Relaxed crystal structures

La2RhIr (Amm2), relaxed in r2SCAN:
{"group": "Amm2", "cell": {"a": 4.173, "b": 4.007, "c": 11.369}, "sites": [["La", "2a", 0, 0, 0.138], ["Rh", "2a", 0, 0, 0.4113], ["La", "2b", 0.5, 0, 0.8581], ["Ir", "2b", 0.5, 0, 0.5828]]}

La3RhAu5 (P-62m), relaxed in r2SCAN:
{"group": "P-62m", "cell": {"a": 8.184, "c": 3.728}, "sites": [["La", "3f", 0.6977, 0, 0], ["Rh", "1b", 0, 0, 0.5], ["Au", "2d", "1/3", "2/3", 0.5], ["Au", "3g", 0.3358, 0, 0.5]]}

La3RhAu5 (Amm2), relaxed in r2SCAN:
{"group": "Amm2", "cell": {"a": 3.773, "b": 13.449, "c": 8.56}, "sites": [["La", "2a", 0, 0, 0.962], ["La", "4d", 0, 0.1507, 0.48], ["Rh", "2b", 0.5, 0, 0.6008], ["Au", "2b", 0.5, 0, 0.2857], ["Au", "4e", 0.5, 0.1569, 0.8068], ["Au", "4e", 0.5, 0.3247, 0.6267]]}

La3RhPtAu4 (Amm2), relaxed in r2SCAN:
{"group": "Amm2", "cell": {"a": 3.788, "b": 13.687, "c": 8.298}, "sites": [["La", "2a", 0, 0, 0.962], ["La", "4d", 0, 0.1452, 0.4423], ["Rh", "2b", 0.5, 0, 0.5658], ["Pt", "2b", 0.5, 0, 0.2439], ["Au", "4e", 0.5, 0.1489, 0.7819], ["Au", "4e", 0.5, 0.3182, 0.6088]]}

La3RhAu4Zn (Amm2), no spin, relaxed in r2SCAN:
{"group": "Amm2", "cell": {"a": 3.846, "b": 13.104, "c": 8.513}, "sites": [["La", "2a", 0, 0, 0.962], ["La", "4d", 0, 0.1576, 0.4988], ["Rh", "2b", 0.5, 0, 0.5967], ["Zn", "2b", 0.5, 0, 0.3076], ["Au", "4e", 0.5, 0.162, 0.8153], ["Au", "4e", 0.5, 0.3405, 0.6434]]}

La3RhAu4Zn (Amm2), relaxed in r2SCAN:
{"group": "Amm2", "cell": {"a": 3.846, "b": 13.108, "c": 8.511}, "sites": [["La", "2a", 0, 0, 0.962], ["La", "4d", 0, 0.1577, 0.4988], ["Rh", "2b", 0.5, 0, 0.5967], ["Zn", "2b", 0.5, 0, 0.3076], ["Au", "4e", 0.5, 0.162, 0.8153], ["Au", "4e", 0.5, 0.3404, 0.6435]]}
